Relaxed surfaces of Tb2Ir2Hg (C2/c)

Miller indices refer to the conventional cell with roughly a = 10.0 Å, b = 5.4 Å, c = 8.2 Å, beta = 109.1°. A slab's termination, or an adsorbate's site, needn't be the most stable one. Unless it was free, the lattice is the bulk crystal's, which may come from another functional.

A (101) slab (8 Hg, 16 Ir and 16 Tb atoms), relaxed in PBEsol:
40
Lattice="5.3663 0 0 0 14.847 0 0 0 24.1863" pbc="T T F"
Ir 0.715 3.208 7.901
Ir 1.968 10.632 7.901
Hg 0.853 0.506 8.007
Tb 4.552 5.858 8.008
Hg 1.83 7.93 8.007
Tb 3.498 13.282 8.008
Tb 3.483 2.401 8.437
Tb 4.567 9.824 8.437
Ir 1.852 5.291 8.741
Ir 0.831 12.715 8.741
Ir 3.638 7.396 10.191
Ir 4.412 14.819 10.191
Tb 0.799 2.917 10.557
Tb 1.885 10.34 10.557
Hg 3.634 4.75 10.822
Hg 4.415 12.173 10.822
Tb 0.935 6.654 11.007
Tb 1.748 14.077 11.007
Ir 3.455 2.042 11.195
Ir 4.594 9.466 11.195
Ir 1.911 4.324 12.991
Ir 0.772 11.748 12.991
Tb 3.618 7.136 13.179
Tb 4.432 14.56 13.179
Hg 1.732 1.617 13.364
Hg 0.951 9.04 13.364
Tb 4.568 3.45 13.629
Tb 3.482 10.873 13.629
Ir 0.954 6.394 13.996
Ir 1.729 13.818 13.996
Ir 3.514 1.075 15.445
Ir 4.535 8.499 15.445
Tb 1.884 3.966 15.749
Tb 0.8 11.389 15.749
Tb 0.814 0.508 16.178
Hg 4.513 5.86 16.18
Tb 1.869 7.932 16.178
Hg 3.537 13.284 16.18
Ir 4.651 3.158 16.286
Ir 3.399 10.582 16.286

A (010) slab (8 Hg, 16 Ir and 16 Tb atoms), relaxed in PBEsol:
40
Lattice="8.2432 0 0 3.2236 9.4311 0 0 0 24.425" pbc="T T F"
Hg 2.061 0 7.591
Tb 2.481 3.389 7.843
Tb 4.864 6.042 7.843
Ir 4.396 1.281 7.909
Ir 2.949 8.15 7.909
Hg 7.794 4.716 8.461
Tb 7.43 1.351 8.637
Tb 8.158 8.08 8.637
Ir 5.4 3.423 8.773
Ir 10.189 6.008 8.773
Ir 1.3 3.369 10.309
Ir 6.046 6.062 10.309
Tb 3.412 1.36 10.405
Tb 3.933 8.071 10.405
Hg 3.673 4.716 10.574
Hg 6.182 0 11.311
Ir 8.541 1.343 11.295
Tb 6.471 3.332 11.341
Tb 9.117 6.099 11.341
Ir 7.047 8.088 11.295
Hg 2.061 0 13.114
Ir 4.42 1.343 13.13
Tb 2.349 3.332 13.085
Tb 4.996 6.099 13.085
Ir 2.925 8.088 13.13
Hg 7.794 4.716 13.851
Tb 7.534 1.36 14.02
Tb 8.055 8.071 14.02
Ir 5.421 3.369 14.116
Ir 10.167 6.062 14.116
Ir 1.278 3.423 15.652
Ir 6.067 6.008 15.652
Tb 3.309 1.351 15.788
Tb 4.036 8.08 15.788
Hg 3.673 4.716 15.964
Ir 8.518 1.281 16.516
Ir 7.071 8.15 16.516
Tb 6.603 3.389 16.582
Tb 8.985 6.042 16.582
Hg 6.182 0 16.834

A (11-1) slab (6 Hg, 12 Ir and 12 Tb atoms), relaxed in PBEsol:
30
Lattice="5.6599 0 0 0.7683 8.5335 0 0 0 27.6984" pbc="T T F"
Hg 3.058 5.686 7.759
Tb 3.214 2.371 8.28
Ir 2.811 8.201 8.708
Tb 5.899 6.948 8.805
Ir 4.834 4.332 9.437
Ir 1.642 4.16 9.663
Tb 0.547 1.529 10.218
Ir 3.63 0.312 10.476
Tb 3.269 6.181 10.97
Hg 3.363 2.97 11.425
Hg 6.185 7.479 11.997
Tb 0.58 4.283 12.351
Ir 5.207 1.626 12.907
Tb 2.607 0.34 13.173
Ir 2.271 6.264 13.706
Ir 4.729 6.102 13.993
Tb 3.625 3.493 14.526
Ir 1.024 2.206 14.792
Tb 0.76 8.084 15.347
Hg 0.815 4.888 15.701
Hg 2.869 0.863 16.274
Tb 3.731 6.185 16.729
Ir 2.601 3.521 17.223
Tb 5.685 2.304 17.481
Ir 5.358 8.206 18.035
Ir 2.166 8.034 18.262
Tb 1.101 5.418 18.893
Ir 4.189 4.165 18.99
Tb 3.018 1.462 19.419
Hg 3.942 6.68 19.94

A (001) slab (8 Hg, 16 Ir and 16 Tb atoms), relaxed in PBEsol:
40
Lattice="5.3663 0 0 0 9.9668 0 0 0 30.9802" pbc="T T F"
Hg 3.863 2.145 7.815
Tb 0.903 0.203 8.648
Tb 3.514 5.207 8.678
Ir 3.578 9.905 9.528
Ir 0.831 4.946 9.627
Ir 1.856 2.66 9.733
Ir 4.539 7.611 9.789
Tb 1.795 7.333 10.8
Tb 4.479 2.327 10.863
Hg 1.75 0.651 11.58
Hg 4.405 5.634 11.637
Tb 1.778 3.965 12.317
Tb 4.481 8.911 12.324
Ir 4.489 3.599 13.443
Ir 1.824 8.6 13.413
Ir 3.485 1.355 13.684
Ir 0.816 6.362 13.687
Tb 0.83 1.067 14.662
Tb 3.523 6.033 14.693
Hg 0.927 4.327 15.491
Hg 3.61 9.291 15.489
Tb 3.513 2.583 16.318
Tb 0.84 7.585 16.288
Ir 0.802 2.295 17.296
Ir 3.499 7.255 17.293
Ir 1.806 0.052 17.537
Ir 4.507 5.017 17.567
Tb 1.797 4.706 18.656
Tb 4.462 9.652 18.663
Hg 1.722 7.983 19.343
Hg 4.433 2.999 19.4
Tb 1.796 1.323 20.118
Tb 4.478 6.284 20.18
Ir 4.539 0.991 21.248
Ir 1.856 6.007 21.191
Ir 3.514 8.671 21.354
Ir 0.895 3.712 21.452
Tb 3.586 3.448 22.333
Tb 0.831 8.41 22.303
Hg 1.18 1.505 23.165
